Relaxed surfaces of V3Mn4Al (Pmmm)

Miller indices refer to the conventional cell with roughly a = 2.9 Å, b = 4.1 Å, c = 8.1 Å. A slab's termination, or an adsorbate's site, needn't be the most stable one. Unless it was free, the lattice is the bulk crystal's, which may come from another functional.

A (001) slab (2 Al, 8 Mn and 6 V atoms, net moment 6.3 μB), relaxed in RPBE with the first 8 atoms held:
16
Lattice="2.9364 0 0 0 4.1206 0 0 0 28.9813" pbc="T T F"
V 0 2.06 6.024
Mn 1.468 0 6.141
V 0 0 8.143
Mn 1.468 2.06 8.107
Mn 1.468 0 10.122
V 0 2.06 10.232
Al 0 0 12.238
Mn 1.468 2.06 12.238
V 0 2.06 14.236
Mn 1.468 0 14.358
V 0 0 16.338
Mn 1.468 2.06 16.357
Mn 1.468 0 18.351
V 0 2.06 18.478
Mn 1.468 2.06 20.428
Al 0 0 20.588

A (001) slab with H added as an adsorbate (8 Al, 1 H, 32 Mn and 24 V atoms, net moment 24.3 μB), relaxed in RPBE with the first 32 atoms held:
65
Lattice="5.8728 4.1206 0 -5.8728 4.1206 0 0 0 28.9813" pbc="T T F"
Al 0 0 5.896
Al -2.936 4.121 5.896
Al 0 4.121 5.896
Al 2.936 4.121 5.896
Mn -1.468 2.06 6.06
Mn 1.468 2.06 6.06
Mn -1.468 6.181 6.06
Mn 1.468 6.181 6.06
V -2.936 2.06 8.007
V 0 2.06 8.007
V 2.936 2.06 8.007
V 0 6.181 8.007
Mn -4.405 4.121 8.133
Mn -1.468 4.121 8.133
Mn 1.468 4.121 8.133
Mn 4.405 4.121 8.133
V 0 0 10.137
Mn -1.468 2.06 10.137
Mn 1.468 2.06 10.137
V -2.936 4.121 10.137
V 0 4.121 10.137
V 2.936 4.121 10.137
Mn -1.468 6.181 10.137
Mn 1.468 6.181 10.137
Mn -4.405 4.121 12.127
Mn -1.468 4.121 12.127
Mn 1.468 4.121 12.127
Mn 4.405 4.121 12.127
V -2.936 2.06 12.238
V 0 2.06 12.238
V 2.936 2.06 12.238
V 0 6.181 12.238
Al 0 0.002 14.248
Mn -1.468 2.063 14.238
Mn 1.468 2.063 14.237
Al -2.936 4.123 14.249
Al -0.001 4.123 14.249
Al 2.936 4.123 14.248
Mn -1.468 6.184 14.238
Mn 1.469 6.183 14.237
V -2.938 2.064 16.238
V 0.001 2.064 16.238
V 2.937 2.064 16.237
V -0.001 6.185 16.237
Mn -4.403 4.124 16.359
Mn -1.468 4.127 16.362
Mn 1.467 4.124 16.359
Mn 4.405 4.125 16.359
V -2.937 4.128 18.33
V 0 4.128 18.33
V 2.938 4.119 18.327
V 5.871 4.119 18.327
Mn -1.468 2.064 18.369
Mn 1.47 2.063 18.368
Mn -1.468 6.191 18.369
Mn 1.467 6.184 18.368
Mn -4.396 4.112 20.334
Mn -1.468 4.145 20.338
Mn 1.46 4.112 20.334
Mn 4.405 4.08 20.316
V -0.014 2.045 20.448
V 2.933 2.08 20.442
V 0.003 6.201 20.442
V 2.95 6.165 20.448
H -1.468 1.23 21.506

A (001) slab with H added as an adsorbate (8 Al, 1 H, 32 Mn and 24 V atoms, net moment 24.3 μB), relaxed in RPBE with the first 32 atoms held:
65
Lattice="5.8728 4.1206 0 -5.8728 4.1206 0 0 0 28.9813" pbc="T T F"
Al 0 0 5.896
Al -2.936 4.121 5.896
Al 0 4.121 5.896
Al 2.936 4.121 5.896
Mn -1.468 2.06 6.06
Mn 1.468 2.06 6.06
Mn -1.468 6.181 6.06
Mn 1.468 6.181 6.06
V -2.936 2.06 8.007
V 0 2.06 8.007
V 2.936 2.06 8.007
V 0 6.181 8.007
Mn -4.405 4.121 8.133
Mn -1.468 4.121 8.133
Mn 1.468 4.121 8.133
Mn 4.405 4.121 8.133
V 0 0 10.137
Mn -1.468 2.06 10.137
Mn 1.468 2.06 10.137
V -2.936 4.121 10.137
V 0 4.121 10.137
V 2.936 4.121 10.137
Mn -1.468 6.181 10.137
Mn 1.468 6.181 10.137
Mn -4.405 4.121 12.127
Mn -1.468 4.121 12.127
Mn 1.468 4.121 12.127
Mn 4.405 4.121 12.127
V -2.936 2.06 12.238
V 0 2.06 12.238
V 2.936 2.06 12.238
V 0 6.181 12.238
Mn -1.468 2.057 14.238
Mn 1.468 2.057 14.238
Al -2.936 4.117 14.248
Al 0 4.117 14.248
Al 2.936 4.117 14.249
Mn -1.468 6.177 14.238
Mn 1.468 6.177 14.238
Al 0 8.238 14.248
V 0 2.054 16.239
V -2.936 6.173 16.238
V 0 6.175 16.239
V 2.936 6.174 16.235
Mn -4.406 4.114 16.359
Mn -1.467 4.114 16.359
Mn 1.467 4.114 16.363
Mn 4.405 4.114 16.363
V -2.936 4.109 18.325
V 0.003 4.111 18.331
V 2.936 4.115 18.334
V -0.003 8.232 18.331
Mn -1.466 2.054 18.376
Mn 1.47 2.051 18.375
Mn -1.47 6.172 18.375
Mn 1.466 6.174 18.376
Mn 1.46 4.107 20.343
Mn 4.413 4.107 20.343
Mn -4.378 4.104 20.351
Mn -1.495 4.104 20.351
V -0.002 2.057 20.451
V 2.936 6.141 20.46
V -2.936 6.176 20.452
V 0.002 6.178 20.451
H -2.936 4.432 21.449

A (001) slab with S added as an adsorbate (8 Al, 32 Mn, 1 S and 24 V atoms, net moment 23.5 μB), relaxed in RPBE with the first 32 atoms held:
65
Lattice="5.8728 4.1206 0 -5.8728 4.1206 0 0 0 28.9813" pbc="T T F"
Al 0 0 5.896
Al -2.936 4.121 5.896
Al 0 4.121 5.896
Al 2.936 4.121 5.896
Mn -1.468 2.06 6.06
Mn 1.468 2.06 6.06
Mn -1.468 6.181 6.06
Mn 1.468 6.181 6.06
V -2.936 2.06 8.007
V 0 2.06 8.007
V 2.936 2.06 8.007
V 0 6.181 8.007
Mn -4.405 4.121 8.133
Mn -1.468 4.121 8.133
Mn 1.468 4.121 8.133
Mn 4.405 4.121 8.133
V 0 0 10.137
Mn -1.468 2.06 10.137
Mn 1.468 2.06 10.137
V -2.936 4.121 10.137
V 0 4.121 10.137
V 2.936 4.121 10.137
Mn -1.468 6.181 10.137
Mn 1.468 6.181 10.137
Mn -4.405 4.121 12.127
Mn -1.468 4.121 12.127
Mn 1.468 4.121 12.127
Mn 4.405 4.121 12.127
V -2.936 2.06 12.238
V 0 2.06 12.238
V 2.936 2.06 12.238
V 0 6.181 12.238
Mn -1.469 2.059 14.237
Mn 1.469 2.059 14.237
Al 0 4.119 14.249
Mn -1.469 6.18 14.237
Mn 1.469 6.179 14.237
Al 0 8.24 14.249
Al -2.936 4.119 14.25
Al 2.936 4.119 14.251
V 0 2.057 16.232
V 2.936 2.06 16.245
V 0 6.177 16.232
V 2.936 6.174 16.245
Mn -4.404 4.117 16.357
Mn -1.469 4.117 16.357
Mn 1.468 4.117 16.361
Mn 4.404 4.117 16.361
V -2.936 4.116 18.32
V 0.018 4.116 18.302
V 5.855 4.116 18.302
Mn 1.467 2.048 18.373
Mn -1.467 2.064 18.373
V 2.936 4.116 18.353
Mn -1.467 6.169 18.373
Mn 1.467 6.185 18.373
Mn -4.438 4.116 20.304
Mn -1.435 4.116 20.304
Mn 1.481 4.116 20.332
Mn 4.392 4.116 20.332
V 0 2.056 20.39
V 0 6.176 20.39
V -2.936 2.081 20.509
V -2.936 6.151 20.509
S -2.936 4.116 22.025

A (001) slab (1 Al, 4 Mn and 3 V atoms, net moment 4.3 μB), relaxed in RPBE with the first 4 atoms held:
8
Lattice="2.9364 0 0 0 4.1206 0 0 0 20.7677" pbc="T T F"
V 0 2.06 6.013
Mn 1.468 0 6.154
V 0 0 8.131
Mn 1.468 2.06 8.131
Mn 1.468 0 10.139
V 0 2.06 10.28
Mn 1.468 2.06 12.217
Al 0 0 12.366

A (001) slab with C added as an adsorbate (2 Al, 1 C, 8 Mn and 6 V atoms, net moment 7.4 μB), relaxed in RPBE with the first 8 atoms held:
17
Lattice="2.9364 4.1206 0 -2.9364 4.1206 0 0 0 20.7677" pbc="T T F"
Al 0 0 5.924
Al 0 4.121 5.924
Mn -1.468 2.06 6.091
Mn 1.468 2.06 6.091
V 0 2.06 8.036
V 0 6.181 8.036
Mn -1.468 4.121 8.146
Mn 1.468 4.121 8.146
V 0 4.121 10.089
V 0 0 10.169
Mn -1.468 2.06 10.192
Mn 1.468 2.06 10.192
Mn -1.248 4.121 12.115
Mn 1.248 4.121 12.115
V 0 2.01 12.224
V 0 6.232 12.224
C 0 0 12.773

A (001) slab (2 Al, 8 Mn and 6 V atoms, net moment 9.7 μB), relaxed in r2SCAN with the first 8 atoms held:
16
Lattice="3.0204 0 0 0 4.239 0 0 0 29.4424" pbc="T T F"
Mn 1.51 2.12 5.999
Al 0 0 6.098
V 0 2.12 8.059
Mn 1.51 0 8.254
V 0 0 10.267
Mn 1.51 2.12 10.267
Mn 1.51 0 12.348
V 0 2.12 12.439
Al 0 0 14.498
Mn 1.51 2.12 14.503
Mn 1.51 0 16.649
V 0 2.12 16.566
V 0 0 18.718
Mn 1.51 2.12 18.748
Mn 1.51 0 20.738
V 0 2.12 20.938

A (001) slab with H added as an adsorbate (8 Al, 1 H, 32 Mn and 24 V atoms, net moment 38.6 μB), relaxed in r2SCAN with the first 32 atoms held:
65
Lattice="6.0408 4.239 0 -6.0408 4.239 0 0 0 29.4424" pbc="T T F"
V -3.02 2.12 5.998
V 0 2.12 5.998
V 3.02 2.12 5.998
V 0 6.359 5.998
Mn -4.531 4.239 6.196
Mn -1.51 4.239 6.196
Mn 1.51 4.239 6.196
Mn 4.531 4.239 6.196
V 0 0 8.216
Mn -1.51 2.12 8.188
Mn 1.51 2.12 8.188
V -3.02 4.239 8.216
V 0 4.239 8.216
V 3.02 4.239 8.216
Mn -1.51 6.359 8.188
Mn 1.51 6.359 8.188
Mn -4.531 4.239 10.283
Mn -1.51 4.239 10.283
Mn 1.51 4.239 10.283
Mn 4.531 4.239 10.283
V -3.02 2.12 10.374
V 0 2.12 10.374
V 3.02 2.12 10.374
V 0 6.359 10.374
Al 0 0 12.439
Mn -1.51 2.12 12.439
Mn 1.51 2.12 12.439
Al -3.02 4.239 12.439
Al 0 4.239 12.439
Al 3.02 4.239 12.439
Mn -1.51 6.359 12.439
Mn 1.51 6.359 12.439
V -3.02 2.12 14.504
V 0 2.119 14.503
V 3.02 2.12 14.504
V 0 6.359 14.503
Mn -4.531 4.238 14.588
Mn -1.51 4.239 14.587
Mn 1.51 4.239 14.587
Mn 4.531 4.238 14.588
V 0 0.002 16.666
Mn -1.514 2.123 16.669
Mn 1.514 2.123 16.669
V -3.019 4.242 16.672
V 0 4.242 16.67
V 3.019 4.242 16.672
Mn -1.513 6.361 16.672
Mn 1.513 6.361 16.672
Mn -4.524 4.249 18.683
Mn -1.505 4.244 18.696
Mn 1.505 4.244 18.696
Mn 4.524 4.249 18.683
V -3.015 2.126 18.884
V 0 2.122 18.852
V 3.015 2.126 18.884
V 0 6.368 18.86
Al -3.032 4.259 20.849
Al 0 4.298 20.82
Al 3.032 4.259 20.849
Al 0 8.461 20.81
Mn -1.529 6.375 20.902
Mn 1.529 6.375 20.902
Mn -1.451 2.138 20.97
Mn 1.451 2.138 20.97
H 0 2.747 21.907

A (001) slab with S added as an adsorbate (8 Al, 32 Mn, 1 S and 24 V atoms, net moment 38.7 μB), relaxed in r2SCAN with the first 32 atoms held:
65
Lattice="6.0408 4.239 0 -6.0408 4.239 0 0 0 29.4424" pbc="T T F"
V -3.02 2.12 5.998
V 0 2.12 5.998
V 3.02 2.12 5.998
V 0 6.359 5.998
Mn -4.531 4.239 6.196
Mn -1.51 4.239 6.196
Mn 1.51 4.239 6.196
Mn 4.531 4.239 6.196
V 0 0 8.216
Mn -1.51 2.12 8.188
Mn 1.51 2.12 8.188
V -3.02 4.239 8.216
V 0 4.239 8.216
V 3.02 4.239 8.216
Mn -1.51 6.359 8.188
Mn 1.51 6.359 8.188
Mn -4.531 4.239 10.283
Mn -1.51 4.239 10.283
Mn 1.51 4.239 10.283
Mn 4.531 4.239 10.283
V -3.02 2.12 10.374
V 0 2.12 10.374
V 3.02 2.12 10.374
V 0 6.359 10.374
Al 0 0 12.439
Mn -1.51 2.12 12.439
Mn 1.51 2.12 12.439
Al -3.02 4.239 12.439
Al 0 4.239 12.439
Al 3.02 4.239 12.439
Mn -1.51 6.359 12.439
Mn 1.51 6.359 12.439
V 0 2.118 14.502
V 3.02 2.119 14.503
V 0 6.357 14.502
V 3.02 6.357 14.504
Mn -4.529 4.238 14.587
Mn -1.512 4.238 14.587
Mn 1.509 4.237 14.587
Mn 4.531 4.237 14.587
Mn -1.51 2.122 16.67
Mn 1.507 2.119 16.669
V -6.038 4.239 16.664
V -3.02 4.239 16.672
V -0.002 4.239 16.664
V 3.02 4.237 16.668
Mn -1.507 6.358 16.669
Mn 1.51 6.361 16.67
Mn -4.516 4.239 18.703
Mn -1.525 4.239 18.703
Mn 1.507 4.248 18.67
Mn 4.534 4.248 18.67
V -3.02 2.12 18.877
V -0.005 2.124 18.855
V 3.02 2.123 18.868
V 0.005 6.363 18.855
Al 0.004 0.027 20.811
Al 3.02 4.208 20.789
Al -3.02 4.294 20.831
Al -0.004 4.266 20.811
Mn 1.467 2.173 20.866
Mn -1.467 6.412 20.866
Mn -1.506 2.127 21.032
Mn 1.506 6.366 21.032
S -3.02 2.887 22.64

A (001) slab (8 Al, 32 Mn and 24 V atoms, net moment 39 μB), relaxed in r2SCAN with the first 32 atoms held:
64
Lattice="6.0408 4.239 0 -6.0408 4.239 0 0 0 29.4424" pbc="T T F"
V -3.02 2.12 5.998
V 0 2.12 5.998
V 3.02 2.12 5.998
V 0 6.359 5.998
Mn -4.531 4.239 6.196
Mn -1.51 4.239 6.196
Mn 1.51 4.239 6.196
Mn 4.531 4.239 6.196
V 0 0 8.216
Mn -1.51 2.12 8.188
Mn 1.51 2.12 8.188
V -3.02 4.239 8.216
V 0 4.239 8.216
V 3.02 4.239 8.216
Mn -1.51 6.359 8.188
Mn 1.51 6.359 8.188
Mn -4.531 4.239 10.283
Mn -1.51 4.239 10.283
Mn 1.51 4.239 10.283
Mn 4.531 4.239 10.283
V -3.02 2.12 10.374
V 0 2.12 10.374
V 3.02 2.12 10.374
V 0 6.359 10.374
Al 0 0 12.439
Mn -1.51 2.12 12.439
Mn 1.51 2.12 12.439
Al -3.02 4.239 12.439
Al 0 4.239 12.439
Al 3.02 4.239 12.439
Mn -1.51 6.359 12.439
Mn 1.51 6.359 12.439
V -3.02 2.128 14.503
V 0 2.128 14.503
V 3.02 2.127 14.503
V 0 6.367 14.503
Mn -4.53 4.247 14.586
Mn -1.51 4.247 14.586
Mn 1.51 4.247 14.586
Mn 4.531 4.247 14.586
V 0.001 0.012 16.668
Mn -1.511 2.132 16.671
Mn 1.51 2.132 16.671
V -3.02 4.251 16.669
V -0.001 4.251 16.668
V 3.02 4.252 16.668
Mn -1.51 6.371 16.671
Mn 1.511 6.371 16.671
Mn -4.53 4.256 18.682
Mn -1.511 4.256 18.682
Mn 1.51 4.254 18.682
Mn 4.531 4.254 18.682
V -3.02 2.135 18.879
V 0 2.136 18.876
V 3.02 2.136 18.877
V 0 6.375 18.876
Al 0.001 0.019 20.837
Al -3.02 4.26 20.838
Al -0.001 4.258 20.837
Al 3.02 4.255 20.837
Mn -1.513 2.138 20.945
Mn 1.507 2.14 20.937
Mn -1.507 6.379 20.937
Mn 1.513 6.377 20.945

A (112) slab (5 Al, 20 Mn and 15 V atoms, net moment 26.4 μB), relaxed in r2SCAN:
40
Lattice="5.205 0 0 -1.6996 9.7982 0 0 0 23.123" pbc="T T F"
V 3.558 6.081 7.218
V 1.756 8.562 7.235
Mn 4.303 1.179 7.339
V 1.714 1.288 7.277
Al -0.006 3.679 7.28
Mn 2.602 3.696 7.312
Mn 0.947 6.153 7.4
Mn -0.843 8.578 7.402
Mn 0.865 2.421 9.43
V 1.746 4.826 9.403
V 0.022 7.334 9.441
Mn 2.619 7.331 9.413
Mn 0.883 9.77 9.387
V 5.173 0.037 9.457
Al 3.462 2.459 9.462
Mn 4.331 4.931 9.467
V -0.027 3.594 11.538
Mn -0.869 8.511 11.526
Al 1.7 1.194 11.562
Mn 4.302 1.194 11.562
Mn 2.568 3.675 11.597
Mn 0.85 6.093 11.562
V 3.452 6.093 11.562
V 1.727 8.592 11.585
Mn 0.817 2.416 13.736
V 3.432 2.351 13.666
V 1.677 4.852 13.682
Mn 4.286 4.855 13.71
Mn 2.573 7.255 13.656
V -0.046 7.36 13.72
Al 3.442 9.727 13.661
Mn 0.835 9.765 13.693
Mn 2.543 3.608 15.721
Mn 0.753 6.033 15.723
V 1.686 1.099 15.846
Mn 4.301 1.209 15.784
Mn -0.902 8.49 15.811
Al 1.706 8.507 15.843
V -0.056 3.624 15.888
V 3.346 6.105 15.905

A (012) slab (4 Al, 16 Mn and 12 V atoms, net moment 18.7 μB), relaxed in r2SCAN with the first 16 atoms held:
32
Lattice="3.0204 0 0 0 11.9866 0 0 0 25.1126" pbc="T T F"
V 0 0.043 10.277
Al 0 3.001 10.315
V 0 8.995 10.315
V 0 5.96 10.352
Mn 1.51 1.477 11.839
Mn 1.51 4.5 11.813
Mn 1.51 7.524 11.787
Mn 1.51 10.494 11.813
V 0 0.006 13.311
V 0 3.041 13.273
Al 0 6 13.311
V 0 8.958 13.349
Mn 1.51 1.505 14.81
Mn 1.51 4.476 14.836
Mn 1.51 7.499 14.81
Mn 1.51 10.522 14.783
V 0 9.049 7.346
V 0 2.958 7.425
V 0 6.005 7.379
Al 0 11.963 7.355
Mn 1.51 1.519 8.788
Mn 1.51 4.529 8.771
Mn 1.51 7.504 8.802
Mn 1.51 10.434 8.834
V 0 2.999 16.337
V 0 6.054 16.301
Al 0 9.013 16.318
V 0 11.928 16.358
Mn 1.51 1.505 17.828
Mn 1.51 4.495 17.82
Mn 1.51 7.463 17.865
Mn 1.51 10.531 17.897

A (010) slab (3 Al, 12 Mn and 9 V atoms, net moment 15 μB), relaxed in r2SCAN with the first 8 atoms held:
24
Lattice="3.0204 0 0 0 8.4736 0 0 0 25.1576" pbc="T T F"
Mn 1.51 0 11.519
V 0 2.172 11.519
Mn 1.51 4.237 11.519
V 0 6.302 11.519
V 0 0 13.639
Mn 1.51 2.081 13.639
Al 0 4.237 13.639
Mn 1.51 6.392 13.639
V 0 2.152 7.261
Mn 1.51 4.237 7.271
V 0 6.322 7.261
Mn 1.51 0 7.384
V 0 0 9.425
Mn 1.51 2.088 9.39
Al 0 4.237 9.415
Mn 1.51 6.386 9.39
Mn 1.51 4.237 15.708
Mn 1.51 0 15.779
V 0 2.177 15.76
V 0 6.297 15.76
Mn 1.51 2.069 17.821
Mn 1.51 6.405 17.821
V 0 0 17.943
Al 0 4.237 17.86

A (100) slab (4 Al, 16 Mn and 12 V atoms, net moment 19.4 μB), relaxed in r2SCAN with the first 16 atoms held:
32
Lattice="4.239 0 0 0 8.4736 0 0 0 25.1314" pbc="T T F"
V 0 0 10.3
V 2.12 2.172 10.3
Al 0 4.237 10.3
V 2.12 6.302 10.3
Mn 2.12 0 11.811
Mn 0 2.081 11.811
Mn 2.12 4.237 11.811
Mn 0 6.392 11.811
V 0 0 13.321
V 2.12 2.172 13.321
Al 0 4.237 13.321
V 2.12 6.302 13.321
Mn 2.12 0 14.831
Mn 0 2.081 14.831
Mn 2.12 4.237 14.831
Mn 0 6.392 14.831
V 0 0 7.303
V 2.12 2.325 7.271
Al 0 4.237 7.263
V 2.12 6.148 7.271
Mn 2.12 0 8.728
Mn 0 2.078 8.757
Mn 2.12 4.237 8.828
Mn 0 6.396 8.757
V 0 0 16.378
V 2.12 2.189 16.382
Al 0 4.237 16.37
V 2.12 6.285 16.382
Mn 2.12 0 17.865
Mn 0 2.076 17.899
Mn 2.12 4.237 17.944
Mn 0 6.398 17.899

A (132) slab (9 Al, 36 Mn and 27 V atoms, net moment 47.6 μB), relaxed in r2SCAN:
72
Lattice="9.9445 0 0 4.559 8.9045 0 0 0 24.3926" pbc="T T F"
V 7.173 0.391 7.312
V 10.833 2.647 7.306
Mn 5.875 2.692 7.307
V 4.477 4.773 7.329
Al 8.114 7.156 7.317
Mn 2.147 0.466 7.351
Mn 9.456 4.913 7.353
Mn 13.128 7.123 7.418
Al 4.53 0.72 8.465
V 8.1 2.974 8.485
Mn 6.8 5.181 8.483
V 11.767 5.196 8.471
V 5.517 7.415 8.503
Mn 9.486 0.759 8.563
Mn 3.134 2.983 8.576
Mn 10.465 7.415 8.58
Mn 6.826 1.093 9.727
Mn 10.413 3.357 9.713
Mn 4.074 5.577 9.702
V 9.012 5.609 9.717
V 1.858 1.113 9.77
Al 5.458 3.348 9.786
Mn 7.704 7.82 9.778
V 12.703 7.798 9.765
Mn 4.091 1.501 10.974
V 9.053 1.504 10.977
V 2.781 3.711 10.986
Mn 7.759 3.703 10.975
Al 6.368 5.94 10.97
Mn 11.339 5.954 10.964
Mn 4.992 8.183 10.96
V 9.942 8.208 10.954
Mn 1.335 1.908 12.188
V 6.3 1.913 12.18
Mn 5 4.115 12.196
V 9.972 4.115 12.196
V 3.7 6.317 12.213
Mn 8.665 6.322 12.204
Al 7.28 8.567 12.196
Mn 12.252 8.567 12.196
V 0.058 0.021 13.439
Mn 5.008 0.047 13.433
Al 3.633 2.29 13.423
Mn 8.606 2.276 13.429
V 7.219 4.518 13.407
Mn 12.185 4.527 13.417
Mn 5.909 6.729 13.418
V 10.892 6.726 13.416
Mn 2.297 0.41 14.614
V 7.242 0.431 14.627
Al 4.542 4.882 14.606
V 8.143 7.117 14.622
V 10.932 2.621 14.676
Mn 5.926 2.653 14.69
Mn 9.532 4.873 14.679
Mn 13.119 7.137 14.665
Mn 9.48 0.815 15.813
Mn 6.866 5.246 15.816
Mn 10.459 7.471 15.829
V 4.483 0.815 15.889
Mn 3.2 3.048 15.909
V 8.177 3.034 15.921
V 11.845 5.256 15.908
Al 5.47 7.51 15.928
Mn 6.817 1.107 16.975
Mn 10.488 3.317 17.039
Mn 7.853 7.764 17.042
Al 1.886 1.074 17.075
V 5.524 3.457 17.063
Mn 4.125 5.538 17.085
V 9.111 5.583 17.086
V 12.772 7.839 17.081

A (111) slab (5 Al, 20 Mn and 15 V atoms, net moment 24.9 μB), relaxed in r2SCAN with the first 16 atoms held:
40
Lattice="5.205 0 0 1.7527 8.8234 0 0 0 25.796" pbc="T T F"
Mn 0.823 0.284 10.828
V 3.426 0.371 10.853
V 1.7 6.766 11.429
Mn 4.302 6.766 11.429
V 3.426 4.337 12.005
Mn 6.028 4.425 12.03
Mn 2.549 2.012 12.61
Al 5.152 2.012 12.61
Mn 6.028 8.422 13.19
V 3.426 8.509 13.216
Mn 2.549 6.08 13.791
V 5.152 6.08 13.791
V 1.673 3.652 14.367
Mn 4.276 3.739 14.392
Mn 0.797 1.326 14.972
Al 3.399 1.326 14.972
V 1.854 5.691 7.346
Mn 4.542 5.842 7.388
Al 3.503 3.401 7.821
Mn 0.89 3.413 7.885
Mn 2.605 0.946 8.475
V 5.214 1.056 8.452
V 3.461 7.469 9.064
Mn 6.049 7.456 9.098
V 5.198 5.017 9.65
Mn 2.583 5.122 9.667
Mn 4.327 2.682 10.229
Al 1.725 2.701 10.257
Mn 4.277 7.728 15.557
V 1.655 7.831 15.589
V 3.379 5.396 16.133
Mn 5.986 5.388 16.184
Mn 2.516 3.069 16.7
V 5.113 2.933 16.775
Mn 4.216 0.617 17.348
Al 1.607 0.645 17.387
Mn 2.421 7.026 17.867
V 5.048 7.157 17.987
Mn 4.173 4.757 18.38
V 1.603 4.684 18.505

A (113) slab (6 Al, 24 Mn and 18 V atoms, net moment 31.2 μB), relaxed in r2SCAN with the first 20 atoms held:
48
Lattice="5.205 0 0 0.0531 11.2365 0 0 0 25.2615" pbc="T T F"
Mn 0.876 8.767 10.502
V 3.479 8.836 10.561
Al 1.753 11.201 10.99
Mn 4.355 11.201 10.99
V 5.178 2.329 11.419
Mn 2.576 2.397 11.478
Mn 0.85 4.775 11.917
V 3.452 4.775 11.917
V 1.726 7.22 12.416
Mn 4.329 7.152 12.357
Mn 2.603 9.585 12.845
Al 5.205 9.585 12.845
V 3.426 0.713 13.274
Mn 0.823 0.782 13.333
V 1.7 3.159 13.772
Mn 4.302 3.159 13.772
Mn 2.576 5.536 14.212
V 5.178 5.605 14.271
Mn 0.85 7.97 14.7
Al 3.452 7.97 14.7
Mn 2.455 3.165 7.236
Al 5.063 3.192 7.33
V 3.503 5.537 7.676
Mn 0.897 5.584 7.83
V 1.762 7.994 8.139
Mn 4.364 7.984 8.301
Mn 2.641 10.353 8.701
V 5.245 10.472 8.655
Al 3.482 1.584 9.106
Mn 0.857 1.593 9.163
V 1.722 3.918 9.554
Mn 4.295 4.033 9.666
Mn 2.608 6.384 10.039
V 5.219 6.383 10.075
V 1.742 10.327 15.136
Mn 4.33 10.386 15.217
V 5.14 1.535 15.597
Mn 2.54 1.555 15.647
Mn 0.789 3.894 16.022
V 3.386 4.006 16.151
Al 1.732 6.325 16.59
Mn 4.334 6.321 16.562
V 5.2 8.682 17.039
Mn 2.618 8.8 17.02
Mn 0.881 11.192 17.385
V 3.491 11.162 17.546
Mn 4.328 2.292 17.808
V 1.677 2.353 17.949

A (114) slab (7 Al, 28 Mn and 21 V atoms, net moment 36.3 μB), relaxed in r2SCAN:
56
Lattice="5.205 0 0 1.8058 12.9852 0 0 0 25.8776" pbc="T T F"
V 1.721 3.182 7.324
Mn 4.275 3.209 7.466
Mn 5.967 12.076 8.045
V 5.193 5.522 8.058
Mn 2.593 5.487 8.213
Al 3.372 12.065 8.181
V 5.192 1.294 8.88
Mn 6.08 7.801 8.94
V 3.486 7.918 8.899
Mn 2.587 1.393 9.001
Mn 0.863 3.655 9.711
Al 1.778 10.192 9.686
Mn 4.357 10.184 9.742
V 3.467 3.667 9.764
Mn 4.342 5.981 10.471
V 5.23 12.421 10.467
V 1.726 6.025 10.561
Mn 2.617 12.511 10.612
V 1.711 1.801 11.344
Mn 4.316 1.801 11.34
Mn 2.625 8.292 11.292
Al 5.22 8.314 11.356
Mn 2.585 4.095 12.111
V 3.481 10.566 12.082
V 5.184 4.158 12.18
Mn 6.087 10.632 12.174
Al 3.452 6.43 12.939
Mn 6.055 6.43 12.939
Mn 4.355 12.923 12.939
V 6.958 12.923 12.939
Mn 0.818 2.229 13.703
V 1.721 8.703 13.697
V 3.424 2.295 13.796
Mn 4.32 8.766 13.766
Al 1.684 4.547 14.522
Mn 2.589 11.06 14.538
V 5.193 11.06 14.534
Mn 4.279 4.569 14.585
Mn 4.288 0.349 15.266
V 5.179 6.836 15.316
V 1.675 0.44 15.411
Mn 2.563 6.879 15.407
Mn 2.547 2.677 16.136
V 3.438 9.193 16.113
Al 5.127 2.669 16.191
Mn 6.041 9.206 16.166
Mn 0.824 5.06 16.938
Mn 4.318 11.467 16.876
V 3.418 4.943 16.979
V 1.713 11.566 16.997
Al 3.533 0.796 17.697
Mn 4.312 7.374 17.664
Mn 0.938 0.785 17.833
V 1.712 7.339 17.82
Mn 2.629 9.651 18.411
V 5.183 9.678 18.554

A (031) slab (8 Al, 32 Mn and 24 V atoms, net moment 39.9 μB), relaxed in r2SCAN with the first 24 atoms held:
64
Lattice="3.0204 0 0 0 25.7718 0 0 0 25.3555" pbc="T T F"
V 0 3.188 10.749
Mn 1.51 16.058 10.752
Mn 1.51 1.046 11.107
Al 0 13.932 11.107
Mn 1.51 11.805 11.461
V 0 24.675 11.464
V 0 9.753 11.804
Mn 1.51 22.639 11.804
Mn 1.51 7.7 12.146
V 0 20.602 12.143
Al 0 5.574 12.5
Mn 1.51 18.459 12.5
Mn 1.51 3.447 12.855
V 0 16.317 12.858
V 0 1.394 13.197
Mn 1.51 14.28 13.197
V 0 12.244 13.537
Mn 1.51 25.114 13.54
Mn 1.51 10.101 13.894
Al 0 22.987 13.894
Mn 1.51 20.861 14.249
V 0 7.959 14.251
Mn 1.51 5.922 14.591
V 0 18.808 14.591
Mn 1.51 11.263 7.311
V 0 23.977 7.412
V 0 9.106 7.578
Mn 1.51 21.967 7.638
Mn 1.51 7.048 7.977
V 0 19.879 7.957
Al 0 4.869 8.34
Mn 1.51 17.788 8.427
V 0 15.673 8.649
Mn 1.51 2.745 8.74
V 0 0.679 8.986
Mn 1.51 13.595 8.998
V 0 11.578 9.385
Mn 1.51 24.408 9.392
Mn 1.51 9.42 9.692
Al 0 22.285 9.743
V 0 7.258 10.055
Mn 1.51 20.171 10.056
V 0 18.121 10.444
Mn 1.51 5.239 10.46
V 0 3.88 14.937
Mn 1.51 16.755 14.949
Mn 1.51 1.746 15.304
Al 0 14.629 15.275
Mn 1.51 12.512 15.645
V 0 25.377 15.617
V 0 10.444 15.989
Mn 1.51 23.292 15.98
Mn 1.51 8.411 16.324
V 0 21.308 16.327
Mn 1.51 19.146 16.596
Al 0 6.221 16.71
Mn 1.51 4.096 16.987
V 0 17.049 17.069
V 0 2.085 17.448
Mn 1.51 14.996 17.392
Mn 1.51 0.06 17.621
V 0 12.952 17.713
Mn 1.51 10.766 18.036
Al 0 23.778 17.983
